Relaxed surfaces of ReTiOsTa (R-3m)

Miller indices refer to the conventional cell with roughly a = 4.4 Å, c = 21.7 Å. A slab's termination, or an adsorbate's site, needn't be the most stable one. Unless it was free, the lattice is the bulk crystal's, which may come from another functional.

A (01-18) slab (10 Os, 10 Re, 10 Ta and 10 Ti atoms), relaxed in r2SCAN:
40
Lattice="4.4384 0 0 0 12.5541 0 0 0 23.8064" pbc="T T F"
Ti 0 3.155 7.435
Ta 0 6.281 7.472
Ti 0 9.404 7.453
Re 2.219 10.988 7.545
Ta 0 12.551 7.504
Re 2.219 1.562 7.589
Os 2.219 4.723 7.631
Os 2.219 7.838 7.598
Ti 2.219 0.001 9.652
Os 0 1.585 9.706
Ta 2.219 3.143 9.674
Os 0 4.701 9.688
Ti 2.219 6.277 9.674
Re 0 7.826 9.682
Ta 2.219 9.413 9.66
Re 0 11 9.7
Ta 0 0.001 11.903
Os 2.219 1.557 11.899
Ti 0 3.151 11.924
Re 2.219 4.697 11.898
Ta 0 6.278 11.903
Re 2.219 7.859 11.908
Ti 0 9.405 11.883
Os 2.219 10.999 11.907
Re 0 1.555 14.107
Ta 2.219 3.143 14.146
Re 0 4.73 14.125
Ti 2.219 6.279 14.133
Os 0 7.855 14.118
Ta 2.219 9.413 14.133
Os 0 10.971 14.101
Ti 2.219 0.001 14.155
Os 2.219 4.718 16.208
Os 2.219 7.833 16.175
Re 2.219 10.994 16.217
Ta 0 0.005 16.302
Re 2.219 1.568 16.261
Ta 0 6.275 16.334
Ti 0 3.152 16.354
Ti 0 9.401 16.372

A (11-20) slab (10 Os, 10 Re, 10 Ta and 10 Ti atoms), relaxed in r2SCAN:
40
Lattice="7.6875 0 0 2.5625 7.2486 0 0 0 23.7768" pbc="T T F"
Ti 2.579 1.814 7.43
Ti 7.671 5.435 7.43
Ta 0 0 7.478
Re 7.69 2.71 7.545
Ta 5.125 3.624 7.478
Re 2.56 4.539 7.545
Os 5.14 0.911 7.609
Os 5.11 6.338 7.609
Ti 6.406 1.82 9.649
Ta 1.281 3.624 9.646
Ti 3.844 5.428 9.649
Ta 3.844 0 9.657
Os 1.272 0.897 9.678
Re 3.84 2.714 9.678
Re 6.41 4.535 9.678
Os 8.978 6.351 9.678
Ta 0 0 11.888
Os 5.127 0.894 11.888
Ti 2.561 1.838 11.888
Re 7.687 2.703 11.888
Ta 5.125 3.624 11.888
Re 2.563 4.546 11.888
Ti 7.689 5.411 11.888
Os 5.123 6.355 11.888
Ta 3.844 0 14.12
Os 1.272 0.897 14.099
Ti 6.406 1.82 14.127
Re 3.84 2.714 14.098
Ta 1.281 3.624 14.131
Re 6.41 4.535 14.098
Ti 3.844 5.428 14.127
Os 8.978 6.351 14.099
Os 5.14 0.911 16.168
Re 7.69 2.71 16.232
Re 2.56 4.539 16.232
Os 5.11 6.338 16.168
Ta 0 0 16.299
Ti 2.579 1.814 16.347
Ta 5.125 3.624 16.299
Ti 7.671 5.435 16.347

A (0001) slab (4 Os, 4 Re, 4 Ta and 4 Ti atoms), relaxed in r2SCAN with the first 6 atoms held:
16
Lattice="4.4384 0 0 -2.2192 3.8438 0 0 0 28.5243" pbc="T T F"
Ta 0 2.563 11.996
Os 0 0 12.886
Ti 2.219 1.281 13.826
Re 0 2.563 14.699
Ta 0 0 15.62
Re 2.219 1.281 16.541
Re 0 0 7.756
Ta 2.219 1.281 8.444
Re 0 2.563 9.23
Ti 0 0 10.167
Os 2.219 1.281 11.091
Ti 0 2.563 17.434
Os 0 0 18.35
Ta 2.219 1.281 19.305
Os 0 2.563 20.029
Ti 0 0 20.887

A (01-12) slab (6 Os, 6 Re, 6 Ta and 6 Ti atoms), relaxed in r2SCAN with the first 8 atoms held:
24
Lattice="4.4384 0 0 0 7.6882 0 0 0 24.877" pbc="T T F"
Ti 0 0.017 11.086
Ti 2.219 3.828 11.074
Re 0 2.578 11.991
Os 2.219 6.393 11.981
Ta 2.219 1.282 12.892
Ta 0 5.126 12.892
Os 2.219 3.859 13.803
Re 0 7.674 13.793
Ti 2.219 1.262 7.638
Ti 0 5.143 7.633
Re 2.219 3.854 8.473
Os 0 7.678 8.503
Ta 0 2.562 9.22
Ta 2.219 6.404 9.228
Re 2.219 1.272 10.184
Os 0 5.134 10.192
Ti 0 2.553 14.717
Ti 2.219 6.417 14.732
Re 2.219 1.278 15.618
Os 0 5.13 15.591
Ta 0 0.002 16.449
Ta 2.219 3.846 16.45
Os 0 2.568 17.14
Re 2.219 6.398 17.167

A (01-15) slab (8 Os, 8 Re, 8 Ta and 8 Ti atoms), relaxed in r2SCAN with the first 12 atoms held:
32
Lattice="4.4384 0 0 2.2192 9.6738 0 0 0 26.0386" pbc="T T F"
Ta 2.219 6.62 11.038
Os 4.438 5.104 11.409
Ti 2.219 3.552 11.747
Re 4.438 2.05 12.129
Ta 2.219 0.511 12.478
Re 2.219 8.646 12.828
Ti 4.438 7.143 13.21
Os 2.219 5.591 13.548
Ta 4.438 4.075 13.919
Os 2.219 2.559 14.289
Ti 4.438 1.007 14.627
Re 4.438 9.178 15.009
Ti 2.219 2.447 7.593
Os 4.438 0.991 7.994
Ta 4.438 9.1 8.193
Os 2.219 7.638 8.679
Ti 4.438 6.067 8.817
Re 2.219 4.546 9.291
Ta 4.438 3.072 9.554
Re 2.219 1.492 9.969
Ti 2.219 9.67 10.317
Os 4.438 8.129 10.685
Ta 2.219 7.663 15.376
Re 4.438 6.117 15.695
Ti 2.219 4.595 16.104
Os 4.438 3.056 16.414
Ta 2.219 1.533 16.808
Os 4.438 0.018 17.025
Ti 4.438 8.185 17.526
Re 2.219 6.642 17.775
Ta 4.438 5.138 18.108
Re 2.219 3.71 18.386

A (1 0 -1 16) slab (16 Os, 16 Re, 16 Ta and 16 Ti atoms), relaxed in r2SCAN:
64
Lattice="4.4384 0 0 0 21.7439 0 0 0 23.9031" pbc="T T F"
Ti 0 5.342 7.6
Ta 0 10.789 7.584
Ti 0 16.231 7.571
Ta 0 21.675 7.587
Os 0 2.674 7.742
Re 0 8.185 7.654
Re 0 13.511 7.665
Os 0 19.017 7.673
Os 2.219 0.803 8.719
Ta 2.219 3.581 8.692
Ti 2.219 9.027 8.669
Ta 2.219 14.49 8.732
Re 2.219 17.16 8.74
Ti 2.219 19.883 8.678
Os 2.219 6.258 8.775
Re 2.219 11.729 8.756
Ti 0 1.844 10.029
Os 0 4.567 10.044
Ta 0 7.276 10.01
Os 0 9.987 10.047
Ti 0 12.714 10.001
Ta 0 18.131 10.025
Re 0 20.861 10.027
Re 0 15.413 10.056
Ta 2.219 0.004 11.282
Re 2.219 2.738 11.275
Ti 2.219 5.435 11.286
Os 2.219 8.175 11.283
Ta 2.219 10.872 11.297
Os 2.219 13.591 11.311
Ti 2.219 16.317 11.267
Re 2.219 19.02 11.31
Re 0 0.888 12.628
Ta 0 3.621 12.621
Re 0 6.349 12.593
Ti 0 9.052 12.636
Os 0 11.779 12.592
Ta 0 14.497 12.606
Os 0 17.195 12.62
Ti 0 19.934 12.617
Re 2.219 9.957 13.847
Ti 2.219 1.781 13.874
Re 2.219 4.508 13.876
Ta 2.219 7.239 13.878
Ti 2.219 12.656 13.902
Os 2.219 15.382 13.856
Ta 2.219 18.093 13.893
Os 2.219 20.802 13.859
Re 0 13.64 15.147
Os 0 19.111 15.128
Ta 0 0.044 15.211
Os 0 2.823 15.185
Ti 0 5.486 15.225
Re 0 8.209 15.163
Ta 0 10.879 15.171
Ti 0 16.342 15.235
Os 2.219 0.952 16.162
Os 2.219 6.352 16.23
Re 2.219 11.858 16.238
Re 2.219 17.184 16.249
Ta 2.219 3.694 16.316
Ti 2.219 9.138 16.332
Ta 2.219 14.58 16.319
Ti 2.219 20.028 16.303

A (12-38) slab (16 Os, 16 Re, 16 Ta and 16 Ti atoms), relaxed in r2SCAN:
64
Lattice="8.8774 0 0 -4.4381 10.8719 0 0 0 23.8857" pbc="T T F"
Ti -0.017 1.725 7.585
Ti 4.461 1.735 7.567
Re -0.003 4.532 7.629
Ta 0.017 7.157 7.584
Ta 4.425 7.174 7.578
Os 4.44 4.536 7.681
Re 0.01 9.908 7.671
Os 4.431 9.903 7.713
Re 2.227 2.669 8.743
Ti 2.213 5.388 8.652
Ti 6.665 5.399 8.683
Re -2.227 8.087 8.717
Os 2.231 8.059 8.741
Ta 2.22 10.837 8.714
Ta -2.218 10.857 8.692
Os 6.655 2.636 8.752
Re -0.007 0.928 10.038
Os 4.448 0.929 10.038
Ta 0.002 3.642 10.007
Ta 4.439 3.641 10.015
Re 0.011 6.359 10.034
Os 4.431 6.367 10.028
Ti -0.015 9.087 9.998
Ti 4.457 9.094 10.014
Ti 2.212 1.807 11.254
Ti 6.669 1.822 11.28
Os 2.235 4.547 11.291
Re 6.643 4.528 11.283
Ta -2.222 7.245 11.286
Ta 2.223 7.255 11.281
Re -2.205 9.975 11.284
Os 2.207 9.975 11.28
Ta 0.004 0.003 12.6
Re 0.016 2.72 12.602
Os 4.424 2.702 12.595
Ti -0.009 5.427 12.606
Ti 4.447 5.442 12.631
Os 0.014 8.145 12.606
Re 4.427 8.145 12.602
Ta -0.002 10.865 12.605
Re -2.211 6.321 13.847
Os 2.212 6.319 13.848
Os 2.229 0.882 13.857
Re 6.649 0.89 13.852
Ta 2.22 3.608 13.871
Ta 6.657 3.607 13.879
Ti -2.236 9.026 13.872
Ti 2.237 9.034 13.888
Os 0.005 4.613 15.134
Re 4.433 4.58 15.143
Os -0.009 10.062 15.145
Ti -0.006 1.85 15.203
Ti 4.446 1.861 15.234
Ta 0.001 7.283 15.172
Ta 4.44 7.264 15.194
Re 4.449 10.034 15.169
Os 2.22 2.713 16.205
Os -2.209 8.217 16.173
Re 2.211 8.212 16.215
Ta 2.235 0.075 16.308
Ta 6.643 0.091 16.301
Re 6.662 2.717 16.257
Ti -2.201 5.523 16.301
Ti 2.198 5.514 16.318

A (10-10) slab (16 Os, 16 Re, 16 Ta and 16 Ti atoms), relaxed in r2SCAN:
64
Lattice="4.4384 0 0 0 21.7458 0 0 0 23.8688" pbc="T T F"
Ta 0 0.115 7.573
Re 0 2.741 7.619
Ti 0 5.518 7.553
Ta 0 10.925 7.566
Ti 0 16.39 7.578
Os 0 8.209 7.71
Os 0 13.556 7.676
Re 0 19.108 7.659
Ti 2.219 12.713 8.641
Ti 2.219 1.86 8.671
Re 2.219 4.571 8.72
Ta 2.219 7.259 8.694
Re 2.219 10.024 8.728
Ta 2.219 18.154 8.695
Os 2.219 20.939 8.715
Os 2.219 15.489 8.751
Os 0 0.883 10.017
Ta 0 3.608 10.002
Os 0 6.317 10.033
Ti 0 9.053 10.011
Re 0 11.761 10.027
Ta 0 14.477 10.002
Re 0 17.193 10.022
Ti 0 19.89 9.984
Re 2.219 2.701 11.275
Ti 2.219 5.415 11.259
Os 2.219 8.12 11.273
Ta 2.219 10.874 11.284
Os 2.219 13.593 11.286
Ti 2.219 16.324 11.255
Re 2.219 19.042 11.273
Ta 2.219 21.742 11.266
Ti 0 1.833 12.61
Re 0 4.548 12.594
Ta 0 7.252 12.603
Re 0 9.952 12.596
Ti 0 12.67 12.614
Os 0 15.401 12.583
Ta 0 18.121 12.584
Os 0 20.875 12.595
Os 2.219 0.932 13.835
Re 2.219 11.801 13.846
Re 2.219 17.233 13.842
Ta 2.219 3.64 13.867
Os 2.219 6.365 13.851
Ti 2.219 9.104 13.884
Ta 2.219 14.518 13.866
Ti 2.219 19.942 13.857
Re 0 2.678 15.148
Os 0 13.506 15.117
Re 0 18.971 15.14
Ti 0 5.388 15.198
Os 0 8.056 15.154
Ta 0 10.84 15.174
Ti 0 16.282 15.228
Ta 0 21.735 15.175
Re 2.219 9.886 16.21
Os 2.219 15.438 16.193
Os 2.219 20.786 16.158
Ti 2.219 1.73 16.316
Re 2.219 4.508 16.25
Ta 2.219 7.134 16.295
Ti 2.219 12.604 16.291
Ta 2.219 18.07 16.303

A (02-21) slab (12 Os, 12 Re, 12 Ta and 12 Ti atoms), relaxed in r2SCAN with the first 18 atoms held:
48
Lattice="4.4384 0 0 -2.2192 14.5537 0 0 0 26.147" pbc="T T F"
Os 2.219 13.215 11.039
Ti 0 1.372 11.279
Re 0 4.077 11.518
Ta 0 6.769 11.756
Re 0 9.462 11.994
Ti 0 12.167 12.233
Os 2.219 0.323 12.472
Ta 2.219 3.046 12.713
Os 2.219 5.769 12.954
Ti 2.219 8.479 13.193
Re 2.219 11.185 13.432
Ta 2.219 13.877 13.67
Re 0 2.016 13.908
Ti 0 4.721 14.147
Os 0 7.431 14.387
Ta 0 10.154 14.628
Os 0 12.877 14.868
Ti 2.219 1.033 15.108
Ti 2.219 1.708 7.652
Re 2.22 4.443 7.917
Ta 2.219 7.222 8.062
Re 2.219 9.825 8.339
Ti 2.219 12.629 8.478
Os 0 0.741 8.785
Ta 0 3.427 8.882
Os 0 6.202 9.121
Ti 0 8.845 9.321
Re 0 11.531 9.579
Ta 0 14.193 9.788
Re 2.219 2.361 10.111
Ti 2.219 5.048 10.298
Os 2.219 7.774 10.564
Ta 2.219 10.5 10.791
Re 2.219 3.74 15.328
Ta 2.219 6.43 15.594
Re 2.219 9.139 15.805
Ti 2.219 11.836 16.069
Os 0 0.008 16.265
Ta 0 2.673 16.56
Os 0 5.323 16.739
Ti 0 8.075 17.119
Re 0 10.776 17.249
Ta 0 13.505 17.434
Re 2.219 1.68 17.57
Ti 2.219 4.353 17.839
Os 2.219 7.166 17.989
Ta 2.22 9.749 18.329
Os 2.219 12.404 18.382

A (11-23) slab (20 Os, 20 Re, 20 Ta and 20 Ti atoms), relaxed in r2SCAN:
80
Lattice="7.6882 0 0 2.5623 15.1601 0 0 0 25.5099" pbc="T T F"
Ta 0.074 0.03 7.629
Os 1.366 2.331 7.998
Os 2.66 9.98 7.96
Ti 3.836 12.267 8.038
Ti 2.544 4.698 8.104
Re 5.036 14.652 8.31
Re 3.905 7.154 8.418
Ta 3.861 1.883 8.523
Ta 5.131 9.513 8.553
Re 5.059 4.272 8.876
Re 6.304 11.898 8.854
Ti 6.4 6.702 9.01
Ti 7.624 14.263 9.037
Os 6.405 1.444 9.311
Os 7.622 9.067 9.409
Ta 7.649 3.907 9.502
Ta 8.927 11.469 9.494
Os 2.524 13.844 9.809
Os 1.263 6.225 9.851
Ti 1.305 1.093 10.133
Ti 2.545 8.645 10.054
Re 2.554 3.464 10.395
Re 3.818 11.05 10.397
Ta 3.852 5.863 10.622
Ta 5.114 13.41 10.651
Re 3.862 0.643 10.889
Re 5.131 8.229 10.918
Ti 5.117 3.049 11.134
Ti 6.407 10.608 11.147
Os 6.426 5.43 11.426
Os 7.71 13.007 11.416
Ta 6.409 0.228 11.701
Ta 7.694 7.807 11.67
Os 7.676 2.629 11.953
Os 8.959 10.211 11.953
Ti 1.293 5.001 12.199
Ti 2.559 12.55 12.234
Re 2.545 7.375 12.487
Re 3.822 14.945 12.489
Ta 2.563 2.166 12.755
Ta 3.844 9.746 12.755
Re 3.866 4.546 13.021
Re 5.143 12.116 13.023
Ti 5.129 6.941 13.275
Ti 6.395 14.491 13.311
Os 5.138 1.702 13.557
Os 6.417 9.28 13.557
Ta 6.405 4.103 13.809
Ta 7.682 11.685 13.84
Os 7.667 6.485 14.094
Os 8.951 14.061 14.084
Ti 7.698 1.283 14.376
Ti 8.97 8.883 14.363
Re 1.264 3.688 14.62
Re 2.557 11.262 14.592
Ta 2.574 6.082 14.859
Ta 3.836 13.629 14.888
Re 2.572 0.867 15.115
Re 3.871 8.441 15.113
Ti 3.821 3.239 15.377
Ti 5.144 10.846 15.456
Os 5.164 5.647 15.701
Os 6.426 13.266 15.659
Ta 5.165 0.425 16.008
Ta 6.449 8.023 16.016
Os 7.754 10.424 16.1
Os 6.409 2.888 16.199
Ti 7.752 5.228 16.473
Ti 8.976 12.789 16.5
Re 0.067 0.06 16.634
Re 1.384 7.593 16.656
Ta 1.265 2.448 16.987
Ta 2.557 9.978 16.956
Re 3.783 12.338 17.092
Re 2.653 4.839 17.199
Ti 5.145 14.793 17.406
Os 3.76 2.001 17.512
Ti 3.852 7.224 17.472
Os 5.028 9.511 17.55
Ta 5.052 4.301 17.88
